Relaxed point defects in MgAl4Li2Te8 (P-4)

Each is one defect in a periodic cell, named by the atoms that it adds and removes. Nearby atoms may have rearranged, and its site needn't be the most stable one. Unless it was free, the lattice is the bulk crystal's, which may come from another functional.

Te in place of one Li atom (Al16Li7Mg4Te33, charge +3), relaxed in r2SCAN+rVV10:
60
Lattice="-12.6419 0 0 0 -12.6419 0 -6.321 -6.321 11.6646" pbc="T T T"
Mg -0.053 -12.598 0.035
Al -3.154 -9.475 -0.001
Al -3.211 -3.083 0.046
Mg -6.231 -6.308 0.115
Al -9.468 -3.124 0.127
Te -11.011 -10.951 1.548
Te -4.739 -10.939 1.511
Te -7.984 -7.978 1.506
Te -1.618 -7.966 1.539
Te -11.031 -4.7 1.519
Te -4.68 -4.589 1.632
Te -7.864 -1.668 1.587
Te -1.617 -1.639 1.61
Al -6.4 -9.479 3.039
Al -12.524 -9.324 2.993
Al -12.618 -3.194 3.047
Li -9.444 -12.657 3.116
Li -3.333 -12.658 3.146
Li -9.428 -6.268 3.179
Li -3.153 -6.296 3.176
Al -6.315 -3.156 3.19
Te -13.949 -11.105 4.381
Te -4.844 -8.005 4.437
Te -10.896 -14.52 4.463
Te -7.897 -10.96 4.528
Te -14.169 -4.597 4.544
Te -4.757 -14.331 4.641
Te -11.026 -7.985 4.572
Te -7.856 -4.623 4.629
Al -12.373 -12.869 5.719
Al -12.497 -6.199 5.748
Al -6.317 -12.598 5.796
Al -6.331 -6.364 5.849
Te -14.57 -7.633 6.862
Te -10.905 -11.045 6.992
Te -14.23 -14.081 7.143
Te -4.537 -4.859 7.095
Te -8.039 -14.017 7.171
Te -4.629 -11.071 7.231
Te -13.905 -10.347 7.205
Te -7.975 -7.876 7.191
Te -10.976 -4.781 7.256
Li -6.397 -15.886 8.372
Li -12.674 -15.802 8.563
Li -6.345 -9.448 8.596
Al -9.503 -6.393 8.631
Al -15.838 -12.696 8.67
Al -9.496 -12.563 8.712
Al -15.918 -6.315 8.778
Te -11.03 -8.081 10.01
Te -8.03 -17.348 10.116
Te -17.325 -14.377 10.051
Te -10.976 -14.226 10.144
Te -14.299 -17.403 10.153
Te -14.361 -11.064 10.245
Te -8.019 -10.964 10.201
Te -17.313 -7.968 10.238
Al -15.794 -15.823 11.641
Mg -6.306 -12.677 11.59
Mg -12.547 -6.41 11.621

Te in place of one Li atom (Al16Li7Mg4Te33, charge -1), loosely relaxed in r2SCAN+rVV10:
60
Lattice="-12.6419 0 0 0 -12.6419 0 -6.321 -6.321 11.6646" pbc="T T T"
Mg -0.15 -6.238 0.046
Mg -6.378 -0.037 0.014
Mg -12.679 -12.625 0.082
Al -9.507 -9.463 0.132
Al -9.607 -3.161 0.089
Te -4.688 -10.903 1.436
Te -4.788 -4.617 1.425
Te -1.689 -8.027 1.527
Te -1.678 -1.711 1.532
Te -7.885 -7.945 1.562
Te -11.178 -4.598 1.641
Te -8.059 -1.661 1.604
Te -11.084 -10.926 1.661
Al -6.141 -9.334 3.037
Li -3.241 -6.283 3.033
Al -6.357 -3.159 3.039
Li -3.227 -12.635 3.075
Li -9.522 -6.296 3.112
Al -12.751 -9.453 3.168
Al -12.819 -3.171 3.215
Li -9.721 -12.574 3.44
Te -7.396 -11.33 4.086
Te -4.668 -14.468 4.462
Te -14.335 -10.954 4.535
Te -11.275 -7.822 4.478
Te -7.872 -4.654 4.474
Te -4.707 -7.919 4.61
Te -14.374 -4.679 4.579
Te -11.329 -14.293 4.666
Al -6.161 -12.862 5.882
Al -6.304 -6.219 5.863
Al -12.968 -12.69 5.967
Te -9.641 -10.865 5.964
Al -12.796 -6.274 5.951
Te -7.959 -7.764 7.146
Te -7.925 -14.299 7.155
Te -4.738 -11.142 7.217
Te -11.037 -4.73 7.163
Te -4.665 -4.721 7.242
Te -14.572 -14.301 7.268
Te -14.214 -7.868 7.432
Te -11.849 -11.162 7.804
Al -9.455 -12.423 8.128
Li -12.681 -15.763 8.631
Li -6.378 -9.435 8.566
Al -15.834 -6.315 8.62
Al -9.569 -6.321 8.562
Li -6.309 -15.81 8.69
Al -15.912 -12.644 8.71
Te -10.849 -14.192 10.003
Te -8.094 -10.997 10.041
Te -8.02 -17.408 10.119
Te -11.063 -7.946 10.052
Te -14.407 -17.321 10.224
Te -14.471 -10.974 10.186
Te -17.347 -7.897 10.185
Te -17.354 -14.228 10.317
Al -9.491 -15.777 11.544
Mg -12.643 -12.647 11.477
Al -9.554 -9.431 11.573

Te in place of one Li atom (Al16Li7Mg4Te33, charge -3), loosely relaxed in r2SCAN+rVV10:
60
Lattice="-12.6419 0 0 0 -12.6419 0 -6.321 -6.321 11.6646" pbc="T T T"
Mg -12.515 -6.251 0.009
Al -9.422 -9.454 0.08
Mg -0.093 -12.519 0.164
Al -9.774 -2.775 0.474
Te -4.653 -10.924 1.273
Te -4.872 -4.597 1.328
Te -1.557 -8.063 1.408
Te -7.755 -7.915 1.413
Te -1.678 -1.716 1.576
Te -10.962 -10.942 1.668
Te -11.245 -4.526 1.799
Te -8.081 -1.329 1.866
Li -3.243 -6.316 2.794
Al -6.082 -9.386 2.918
Li -3.223 -12.559 2.987
Li -9.459 -6.33 3.008
Al -6.423 -3.105 2.977
Al -12.686 -9.508 3.117
Al -12.89 -3.218 3.321
Li -9.742 -12.234 3.965
Te -4.764 -14.322 4.314
Te -7.503 -10.834 4.44
Te -11.194 -7.902 4.446
Te -4.621 -7.908 4.445
Te -7.848 -4.689 4.438
Te -14.198 -11.065 4.473
Te -14.403 -4.891 4.516
Te -11.267 -14.369 4.657
Al -6.117 -12.623 5.801
Al -6.285 -6.339 5.772
Al -12.779 -6.407 5.94
Al -12.931 -12.888 6.026
Te -10.276 -10.972 6.614
Te -14.759 -14.65 6.853
Te -7.743 -14.226 7.101
Te -7.944 -7.885 7.089
Te -11.034 -4.827 7.147
Te -4.542 -11.154 7.242
Te -4.701 -4.814 7.175
Te -14.209 -7.943 7.484
Al -9.291 -12.56 8.309
Te -13.022 -11.639 8.29
Li -12.729 -15.672 8.398
Al -15.457 -12.701 8.486
Al -9.515 -6.405 8.517
Li -6.171 -15.769 8.646
Li -6.225 -9.469 8.569
Al -15.823 -6.317 8.618
Te -10.833 -14.17 9.936
Te -7.966 -17.401 10.014
Te -11.006 -8.047 9.999
Te -7.946 -11.027 10.135
Te -14.332 -17.324 10.151
Te -17.145 -14.217 10.193
Te -17.423 -7.743 10.27
Te -14.929 -10.749 10.717
Mg -12.786 -12.42 11.117
Al -9.415 -15.762 11.432
Al -9.5 -9.466 11.592
Mg -12.699 -6.449 11.597

Te in place of one Li atom (Al16Li7Mg4Te33, charge +2, atomic moments summing to 0.6 μB), relaxed in r2SCAN+rVV10:
60
Lattice="-12.6419 0 0 0 -12.6419 0 -6.321 -6.321 11.6646" pbc="T T T"
Mg -0.043 -12.617 0.019
Al -3.201 -3.108 0.019
Mg -6.214 -6.365 0.154
Al -9.518 -3.08 0.157
Te -11.019 -10.958 1.519
Te -4.723 -10.945 1.512
Te -7.98 -8.03 1.514
Te -1.6 -7.989 1.515
Te -11.071 -4.658 1.554
Te -4.684 -4.588 1.608
Te -7.864 -1.661 1.589
Te -1.64 -1.65 1.568
Al -12.582 -9.418 3.023
Li -9.473 -12.655 3.095
Al -6.378 -9.503 3.053
Li -9.441 -6.285 3.129
Li -3.132 -6.306 3.122
Al -12.678 -3.166 3.076
Li -3.238 -12.624 3.158
Al -6.304 -3.154 3.187
Te -4.847 -7.962 4.409
Te -11.01 -14.419 4.462
Te -14.077 -10.989 4.454
Te -7.874 -11.006 4.503
Te -11.059 -7.968 4.505
Te -14.209 -4.616 4.546
Te -4.746 -14.313 4.607
Te -7.879 -4.629 4.576
Al -12.532 -12.73 5.682
Al -12.536 -6.224 5.744
Al -6.306 -12.619 5.845
Al -6.348 -6.345 5.832
Te -10.788 -11.07 6.912
Te -14.549 -7.674 6.86
Te -8.044 -14.099 7.147
Te -4.611 -4.827 7.113
Te -14.178 -14.089 7.205
Te -4.634 -11.058 7.155
Te -7.957 -7.893 7.179
Te -10.961 -4.793 7.205
Te -13.434 -10.137 7.788
Li -6.408 -15.881 8.43
Li -12.635 -15.832 8.557
Al -15.873 -12.688 8.559
Li -6.323 -9.502 8.575
Al -9.499 -6.399 8.595
Al -9.457 -12.601 8.67
Al -15.88 -6.294 8.699
Te -17.331 -14.357 10.036
Te -11.015 -8.056 10.026
Te -14.297 -17.394 10.136
Te -8.045 -17.373 10.115
Te -10.97 -14.228 10.128
Te -8.013 -10.993 10.182
Te -17.291 -7.953 10.188
Te -14.514 -11.217 10.413
Al -15.813 -15.825 11.615
Mg -6.289 -12.674 11.601
Mg -12.557 -6.391 11.624
Al -9.472 -15.797 11.655

Te in place of one Mg atom (Al16Li8Mg3Te33, charge +2), relaxed in r2SCAN+rVV10:
60
Lattice="-12.6419 0 0 0 -12.6419 0 -6.321 -6.321 11.6646" pbc="T T T"
Al -3.209 -9.435 0.049
Mg -6.305 -6.332 0.008
Al -9.434 -3.202 0.04
Te -12.647 -0.024 0.027
Te -4.738 -10.949 1.526
Te -1.602 -8.006 1.535
Te -11.049 -4.623 1.536
Te -7.919 -1.688 1.536
Te -7.916 -7.989 1.569
Te -4.713 -4.653 1.566
Te -10.886 -10.813 1.695
Te -1.779 -1.807 1.692
Al -6.317 -9.475 3.122
Li -9.503 -6.325 3.129
Li -3.162 -6.345 3.129
Al -6.318 -3.159 3.116
Li -9.42 -12.715 3.183
Li -3.243 -12.562 3.154
Al -12.723 -9.437 3.177
Al -12.59 -3.214 3.187
Te -11.094 -14.304 4.54
Te -4.755 -14.314 4.516
Te -14.214 -11.003 4.522
Te -7.863 -10.969 4.525
Te -11.086 -8.018 4.538
Te -4.755 -8.004 4.524
Te -14.204 -4.68 4.531
Te -7.871 -4.666 4.487
Al -6.306 -12.636 5.834
Al -12.633 -6.326 5.839
Al -6.317 -6.324 5.792
Al -12.65 -12.644 5.857
Te -7.987 -14.2 7.131
Te -10.982 -11.092 7.147
Te -4.635 -11.078 7.148
Te -7.97 -7.885 7.112
Te -10.956 -4.763 7.136
Te -4.674 -4.752 7.109
Te -14.309 -14.192 7.159
Te -14.297 -7.877 7.161
Li -12.643 -15.808 8.534
Li -6.229 -15.725 8.495
Al -9.487 -12.649 8.528
Li -6.414 -9.563 8.484
Al -9.527 -6.41 8.477
Al -15.754 -6.227 8.472
Al -15.789 -12.633 8.554
Li -12.629 -9.495 8.557
Te -17.176 -8.054 9.939
Te -8.078 -17.256 9.997
Te -14.333 -17.348 10.124
Te -10.95 -14.258 10.099
Te -17.264 -14.223 10.133
Te -8.02 -11.058 10.12
Te -14.317 -11.038 10.128
Te -10.955 -7.927 10.128
Al -15.739 -15.728 11.628
Al -9.542 -9.555 11.616
Mg -6.32 -12.636 11.663
Mg -12.652 -6.323 11.656

Te in place of one Mg atom (Al16Li8Mg3Te33, charge +1, atomic moments summing to 0.6 μB), relaxed in r2SCAN+rVV10:
60
Lattice="-12.6419 0 0 0 -12.6419 0 -6.321 -6.321 11.6646" pbc="T T T"
Te -11.989 -0.513 0.635
Te -4.766 -10.899 1.491
Te -1.65 -7.998 1.468
Te -11.066 -4.634 1.495
Te -7.929 -1.696 1.505
Te -7.888 -7.928 1.555
Te -4.725 -4.636 1.553
Te -1.798 -1.856 1.662
Te -10.764 -10.678 1.773
Li -3.239 -12.548 3.059
Al -6.316 -9.452 3.11
Al -12.74 -9.397 3.102
Li -9.525 -6.298 3.126
Li -3.164 -6.341 3.102
Al -12.684 -3.259 3.138
Al -6.331 -3.143 3.107
Li -9.393 -12.676 3.161
Te -11.16 -14.283 4.458
Te -4.756 -14.278 4.481
Te -14.239 -10.967 4.46
Te -7.83 -10.956 4.548
Te -11.12 -8 4.52
Te -4.77 -7.958 4.527
Te -7.886 -4.635 4.5
Te -14.217 -4.719 4.564
Al -12.694 -12.609 5.806
Al -6.28 -12.616 5.85
Al -6.341 -6.302 5.822
Al -12.631 -6.339 5.86
Te -14.347 -14.181 7.09
Te -7.941 -14.183 7.141
Te -10.994 -11.094 7.092
Te -8.04 -7.813 7.111
Te -4.716 -4.706 7.139
Te -4.645 -11.045 7.178
Te -14.32 -7.857 7.187
Te -11.007 -4.75 7.166
Li -12.684 -15.771 8.508
Al -9.512 -12.662 8.488
Al -15.802 -12.638 8.54
Li -12.635 -9.511 8.536
Li -6.482 -9.517 8.465
Al -15.782 -6.192 8.486
Li -6.434 -15.882 8.648
Al -9.452 -6.247 8.594
Te -17.168 -8.061 9.96
Te -14.338 -17.326 10.132
Te -10.956 -14.267 10.056
Te -17.287 -14.243 10.083
Te -14.28 -11.099 10.112
Te -8.064 -11.056 10.088
Te -10.981 -7.919 10.076
Te -7.981 -17.48 10.266
Al -9.485 -15.838 11.576
Al -15.731 -15.671 11.624
Mg -6.343 -12.648 11.613
Al -15.734 -9.563 11.645
Al -9.574 -9.53 11.582
Mg -12.636 -6.321 11.642
Mg -12.566 -12.668 11.652

Te in place of one Al atom (Al15Li8Mg4Te33, charge +3), loosely relaxed in r2SCAN+rVV10:
60
Lattice="-12.6419 0 0 0 -12.6419 0 -6.321 -6.321 11.6646" pbc="T T T"
Te -10.915 -10.977 1.493
Te -4.746 -11.012 1.546
Te -7.899 -7.964 1.531
Te -1.73 -8 1.508
Te -11.046 -4.63 1.532
Te -4.635 -4.613 1.45
Te -8.008 -1.71 1.451
Te -1.596 -1.69 1.53
Al -6.33 -3.168 2.938
Li -3.171 -12.684 3.114
Al -6.323 -9.482 3.07
Li -9.486 -6.317 3.101
Al -12.638 -3.153 3.085
Li -9.39 -12.685 3.227
Te -12.632 -9.484 3.21
Li -3.257 -6.283 3.233
Te -4.737 -14.426 4.397
Te -13.979 -4.858 4.446
Te -7.934 -4.56 4.378
Te -11.301 -14.095 4.463
Te -7.814 -10.959 4.572
Te -4.838 -8.005 4.581
Te -14.77 -11.006 5.068
Te -10.519 -7.985 5.076
Al -6.258 -12.755 5.647
Al -6.407 -6.211 5.641
Al -12.896 -12.772 6.049
Al -12.384 -6.188 6.025
Te -4.347 -11.281 6.929
Te -8.298 -7.686 6.943
Te -7.905 -14.142 7.11
Te -4.763 -4.812 7.103
Te -11.158 -11.206 7.226
Te -14.134 -7.745 7.194
Te -10.907 -4.446 7.243
Te -14.371 -14.517 7.271
Li -6.32 -9.482 8.033
Li -6.332 -15.799 8.517
Al -9.443 -12.627 8.508
Al -15.851 -6.33 8.484
Al -15.701 -12.833 8.642
Li -12.649 -9.468 8.628
Al -9.592 -6.124 8.638
Li -12.633 -15.812 8.85
Te -17.325 -8.034 9.947
Te -7.955 -10.929 9.962
Te -17.383 -14.216 10.15
Te -14.324 -11.089 10.098
Te -10.961 -7.865 10.102
Te -14.479 -17.4 10.178
Te -7.913 -17.385 10.151
Te -10.807 -14.215 10.19
Al -15.79 -15.673 11.636
Mg -12.581 -12.631 11.644
Mg -6.393 -12.527 11.647
Al -15.853 -9.539 11.573
Al -9.431 -9.424 11.576
Mg -18.897 -6.444 11.628
Mg -12.704 -6.333 11.649
Al -9.499 -15.942 11.653

Te in place of one Al atom (Al15Li8Mg4Te33, charge +2, atomic moments summing to 0.6 μB), relaxed in r2SCAN+rVV10:
60
Lattice="-12.6419 0 0 0 -12.6419 0 -6.321 -6.321 11.6646" pbc="T T T"
Al -3.196 -9.527 0.012
Te -4.662 -4.605 1.436
Te -7.983 -1.72 1.433
Te -10.783 -11.143 1.493
Te -7.915 -7.998 1.548
Te -1.853 -7.846 1.531
Te -11.05 -4.635 1.523
Te -1.593 -1.688 1.525
Te -4.734 -10.983 1.559
Al -6.328 -3.165 2.947
Li -3.127 -12.635 3.135
Al -6.326 -9.485 3.103
Li -9.523 -6.355 3.118
Al -12.638 -3.157 3.08
Te -12.643 -9.472 3.192
Li -9.327 -12.752 3.25
Li -3.326 -6.214 3.266
Te -4.758 -14.377 4.387
Te -7.906 -4.605 4.369
Te -11.259 -14.144 4.476
Te -14.024 -4.812 4.464
Te -7.829 -10.965 4.587
Te -4.827 -8.004 4.593
Te -14.6 -10.891 4.976
Te -10.708 -8.074 4.978
Al -6.263 -12.73 5.711
Al -6.398 -6.238 5.708
Al -12.836 -12.716 5.992
Al -12.46 -6.24 5.989
Te -4.418 -11.25 6.981
Te -8.225 -7.723 6.99
Te -7.921 -14.174 7.121
Te -4.735 -4.785 7.109
Te -14.38 -14.423 7.199
Te -11.11 -11.189 7.227
Te -14.187 -7.768 7.214
Te -10.898 -4.54 7.18
Li -6.321 -9.485 8.084
Li -6.324 -15.803 8.549
Al -9.445 -12.65 8.527
Al -15.844 -6.304 8.515
Al -15.755 -12.809 8.629
Li -12.646 -9.474 8.623
Al -9.535 -6.155 8.623
Li -12.625 -15.799 8.686
Te -7.958 -10.951 9.978
Te -17.325 -8.014 9.963
Te -14.378 -17.364 10.109
Te -10.89 -14.232 10.137
Te -14.34 -11.093 10.098
Te -10.949 -7.864 10.102
Te -7.944 -17.347 10.191
Te -17.349 -14.258 10.192
Al -15.857 -9.531 11.569
Al -9.432 -9.432 11.575
Mg -18.882 -6.406 11.637
Mg -12.677 -6.313 11.649
Al -15.765 -15.776 11.655
Mg -12.617 -12.648 11.653
Mg -6.406 -12.57 11.655

Li in place of one Te atom (Al16Li9Mg4Te31, charge +1), relaxed in r2SCAN+rVV10:
60
Lattice="-12.6419 0 0 0 -12.6419 0 -6.321 -6.321 11.6646" pbc="T T T"
Mg -12.625 -12.598 0.014
Al -3.118 -9.471 0.046
Mg -6.27 -6.27 0.012
Mg -12.642 -6.288 0.077
Te -7.768 -1.696 1.413
Te -10.986 -10.917 1.534
Te -7.894 -7.981 1.538
Te -11.02 -4.553 1.541
Te -4.698 -10.889 1.609
Te -1.656 -7.952 1.638
Te -4.633 -4.633 1.562
Te -1.573 -1.648 1.571
Li -9.473 -12.779 2.945
Li -9.407 -6.221 3.039
Al -12.621 -9.475 3.069
Al -6.293 -3.194 3.116
Al -12.625 -3.116 3.139
Li -3.144 -12.62 3.167
Al -6.376 -9.441 3.164
Li -3.349 -6.386 3.503
Te -7.832 -11.186 4.403
Te -11.097 -7.838 4.405
Te -11.055 -14.273 4.539
Te -4.736 -14.349 4.523
Te -14.139 -10.935 4.53
Te -14.162 -4.635 4.536
Te -7.988 -4.523 4.546
Te -5.234 -7.924 4.899
Al -12.656 -12.661 5.82
Li -9.57 -9.628 5.782
Al -6.258 -12.732 5.886
Al -12.621 -6.249 5.893
Al -6.81 -6.19 6.253
Te -4.597 -11.128 7.111
Te -14.286 -14.215 7.156
Te -7.982 -14.184 7.2
Te -14.295 -7.823 7.15
Te -10.895 -4.794 7.179
Te -4.771 -4.76 7.188
Te -11.12 -11.149 7.38
Al -8.941 -6.225 8.16
Li -12.558 -15.784 8.546
Li -6.176 -9.486 8.486
Al -15.809 -6.26 8.543
Li -6.237 -15.675 8.649
Al -15.741 -12.639 8.569
Al -9.413 -12.636 8.649
Li -12.606 -9.271 8.715
Te -10.596 -7.78 9.957
Te -14.291 -17.337 10.11
Te -7.913 -17.262 10.137
Te -14.3 -11.002 10.123
Te -7.932 -10.968 10.114
Te -17.258 -7.879 10.114
Te -17.214 -14.168 10.196
Te -10.902 -14.236 10.174
Mg -12.44 -6.291 11.532
Al -15.773 -9.455 11.643
Al -15.744 -15.782 11.654
Al -9.436 -9.423 11.659

Li in place of one Te atom (Al16Li9Mg4Te31, charge +3), relaxed in r2SCAN+rVV10:
60
Lattice="-12.6419 0 0 0 -12.6419 0 -6.321 -6.321 11.6646" pbc="T T T"
Mg -12.602 -12.661 0.104
Mg -6.369 -12.585 0.133
Al -3.134 -9.423 0.064
Al -3.101 -3.148 0.132
Te -10.972 -10.916 1.53
Te -7.888 -7.958 1.51
Te -11.048 -4.577 1.54
Te -4.658 -10.919 1.586
Te -1.558 -7.972 1.552
Te -4.705 -4.629 1.582
Te -7.966 -1.684 1.56
Te -1.601 -1.641 1.637
Al -6.285 -9.395 3.041
Li -9.393 -6.219 2.999
Li -9.516 -12.661 3.113
Al -12.602 -9.481 3.066
Al -12.622 -3.135 3.148
Al -6.315 -3.093 3.083
Li -3.141 -12.593 3.224
Li -3.101 -6.347 3.151
Te -7.729 -11.058 4.395
Te -11.104 -7.797 4.374
Te -4.745 -14.326 4.53
Te -14.123 -10.917 4.539
Te -14.189 -4.621 4.539
Te -7.815 -4.648 4.543
Te -11.056 -14.311 4.566
Te -4.703 -8.075 4.638
Al -5.786 -5.922 5.409
Li -9.649 -9.677 5.679
Al -12.67 -12.679 5.818
Al -6.243 -12.674 5.887
Al -12.683 -6.282 5.852
Te -14.315 -14.213 7.134
Te -7.998 -14.141 7.143
Te -4.575 -11.095 7.112
Te -14.285 -7.854 7.149
Te -10.84 -4.778 7.062
Te -4.572 -4.659 7.241
Te -11.129 -11.16 7.356
Li -12.576 -15.765 8.481
Li -6.368 -15.749 8.536
Al -15.769 -12.659 8.563
Al -9.438 -12.64 8.627
Li -12.747 -9.439 8.633
Al -15.708 -6.278 8.583
Li -6.066 -9.682 8.75
Al -9.955 -5.957 9.071
Te -14.246 -17.309 10.128
Te -10.915 -14.258 10.141
Te -17.266 -14.243 10.119
Te -17.245 -7.841 10.124
Te -7.983 -17.354 10.192
Te -14.36 -11.025 10.151
Te -8.015 -10.97 10.155
Te -11.011 -7.976 10.243
Al -15.757 -15.766 11.636
Mg -12.601 -12.597 11.626
Mg -18.922 -12.616 11.66
Al -15.819 -9.461 11.661

Li in place of one Te atom (Al16Li9Mg4Te31, charge -1), relaxed in r2SCAN+rVV10:
60
Lattice="-12.6419 0 0 0 -12.6419 0 -6.321 -6.321 11.6646" pbc="T T T"
Al -9.69 -10.012 0.19
Mg -12.086 -11.822 0.852
Te -1.599 -1.637 1.294
Te -4.714 -10.934 1.422
Te -7.988 -8.143 1.432
Te -1.808 -7.933 1.417
Te -4.679 -4.666 1.461
Te -11.046 -4.613 1.47
Te -7.9 -1.67 1.567
Al -13.039 -9.886 2.693
Al -12.72 -3.088 2.874
Li -3.138 -12.674 3.015
Al -6.315 -9.459 2.978
Al -6.246 -3.191 3.006
Li -9.5 -6.457 3.05
Li -3.144 -6.259 3.176
Li -10.346 -10.797 3.265
Te -11.391 -13.654 3.848
Te -11.376 -8.169 4.068
Li -8.739 -13.956 4.365
Te -7.795 -11.074 4.391
Te -7.837 -4.692 4.376
Te -4.761 -14.307 4.484
Te -4.814 -7.984 4.467
Te -14.067 -4.572 4.5
Te -14.598 -10.821 4.611
Al -12.911 -12.442 5.716
Al -12.614 -6.458 5.695
Al -6.317 -6.321 5.824
Al -6.249 -12.621 5.865
Te -11.048 -11.043 6.983
Te -10.909 -4.899 6.99
Te -8.005 -14.173 7.1
Te -14.321 -14.14 7.116
Te -14.353 -7.856 7.093
Te -7.955 -7.893 7.135
Te -4.659 -4.775 7.129
Te -4.738 -11.083 7.334
Li -12.604 -15.869 8.309
Al -9.58 -12.588 8.445
Li -12.696 -9.484 8.48
Li -6.324 -15.826 8.583
Al -15.848 -12.703 8.645
Al -15.753 -6.272 8.592
Al -9.389 -6.299 8.57
Li -6.263 -9.269 8.767
Te -14.225 -17.296 10.01
Te -11.059 -14.222 9.952
Te -8.055 -11.053 10.032
Te -10.983 -7.925 10.032
Te -14.376 -10.998 10.137
Te -7.944 -17.389 10.223
Te -17.226 -14.365 10.211
Te -17.274 -7.586 10.395
Al -9.545 -15.751 11.491
Mg -6.339 -12.71 11.59
Al -9.508 -9.469 11.562
Mg -12.666 -6.308 11.586
Mg -12.714 -12.692 11.656
Al -15.826 -9.382 11.656

Li in place of one Te atom (Al16Li9Mg4Te31, charge -3), loosely relaxed in r2SCAN+rVV10:
60
Lattice="-12.6419 0 0 0 -12.6419 0 -6.321 -6.321 11.6646" pbc="T T T"
Mg -6.429 -6.367 0.022
Al -3.11 -3.152 0.076
Mg -11.456 -11.981 1.137
Te -8.036 -8.25 1.349
Te -1.448 -1.634 1.429
Te -4.735 -10.953 1.458
Te -1.793 -7.966 1.457
Te -4.703 -4.705 1.535
Te -11.052 -4.59 1.49
Te -7.896 -1.676 1.575
Al -12.782 -9.917 2.592
Li -9.968 -10.037 2.743
Li -3.12 -12.719 3.018
Al -6.376 -9.486 2.978
Li -9.47 -6.442 2.971
Li -3.188 -6.351 3.147
Al -6.311 -3.204 3.066
Al -12.692 -3.148 3.078
Li -9.501 -12.859 3.18
Te -11.351 -8.055 4.104
Te -7.878 -11.035 4.432
Te -7.89 -4.725 4.434
Te -4.815 -14.282 4.49
Te -14.353 -10.956 4.486
Te -4.872 -7.999 4.452
Te -14.196 -4.686 4.516
Te -11.188 -14.378 4.65
Al -12.648 -6.447 5.738
Al -12.775 -12.579 5.757
Al -6.367 -6.346 5.846
Al -6.335 -12.623 5.867
Te -11.026 -11.061 7.067
Te -14.349 -7.959 7.06
Te -10.941 -4.941 7.079
Te -7.977 -14.174 7.197
Te -14.393 -14.048 7.189
Te -4.785 -10.981 7.198
Te -7.994 -7.889 7.205
Te -4.698 -4.808 7.158
Li -12.579 -15.756 8.242
Al -9.534 -12.589 8.523
Li -12.629 -9.457 8.548
Al -15.737 -6.338 8.535
Al -15.916 -12.527 8.623
Li -6.304 -15.816 8.712
Al -9.418 -6.298 8.677
Li -6.27 -9.284 8.772
Te -14.155 -17.334 9.862
Te -11.056 -14.217 10.012
Te -8.036 -11.036 10.125
Te -17.193 -14.217 10.168
Te -14.348 -10.937 10.16
Te -10.943 -7.96 10.177
Te -7.961 -17.429 10.293
Te -17.265 -7.581 10.351
Al -9.537 -15.775 11.527
Al -16.124 -16.468 11.55
Mg -6.331 -12.723 11.644
Mg -12.706 -6.289 11.593
Al -15.844 -9.349 11.663

Li in place of one Te atom (Al16Li9Mg4Te31, charge +2, atomic moments summing to 0.4 μB), relaxed in r2SCAN+rVV10:
60
Lattice="-12.6419 0 0 0 -12.6419 0 -6.321 -6.321 11.6646" pbc="T T T"
Mg -12.578 -6.306 0.025
Al -9.489 -3.125 0.004
Mg -12.63 -12.635 0.072
Al -3.093 -9.483 0.062
Al -3.115 -3.183 0.08
Te -10.977 -10.931 1.545
Te -7.878 -7.981 1.508
Te -7.914 -1.632 1.494
Te -4.655 -10.935 1.613
Te -1.56 -7.972 1.568
Te -4.689 -4.662 1.584
Te -11.023 -4.576 1.557
Te -1.602 -1.669 1.588
Li -9.394 -6.258 3.012
Al -6.312 -3.084 3.029
Li -9.474 -12.658 3.1
Al -12.601 -9.477 3.077
Al -6.282 -9.421 3.051
Al -12.636 -3.129 3.133
Li -3.113 -12.62 3.204
Li -3.085 -6.362 3.171
Te -11.12 -7.801 4.4
Te -11.066 -14.287 4.525
Te -4.755 -14.321 4.509
Te -7.758 -11.024 4.452
Te -14.126 -10.925 4.543
Te -14.192 -4.615 4.535
Te -7.815 -4.63 4.499
Te -4.714 -8.07 4.642
Al -5.787 -5.894 5.386
Al -12.665 -12.68 5.819
Li -9.634 -9.591 5.796
Al -6.253 -12.682 5.884
Al -12.657 -6.225 5.895
Te -10.771 -4.8 7.017
Te -14.304 -14.217 7.143
Te -7.997 -14.169 7.127
Te -4.588 -11.114 7.136
Te -14.284 -7.827 7.149
Te -4.605 -4.654 7.254
Te -11.121 -11.184 7.369
Li -12.525 -15.823 8.416
Li -6.391 -15.747 8.584
Al -15.76 -12.667 8.577
Al -9.427 -12.676 8.638
Li -12.757 -9.445 8.631
Al -15.727 -6.274 8.587
Li -6.136 -9.613 8.665
Al -10.405 -5.569 9.432
Te -14.258 -17.315 10.123
Te -17.253 -14.249 10.133
Te -7.973 -11.019 10.146
Te -10.931 -8.081 10.14
Te -17.257 -7.854 10.12
Te -7.989 -17.364 10.171
Te -10.9 -14.292 10.152
Te -14.36 -11.033 10.164
Mg -12.53 -18.94 11.639
Al -15.76 -15.795 11.646
Mg -12.583 -12.619 11.621
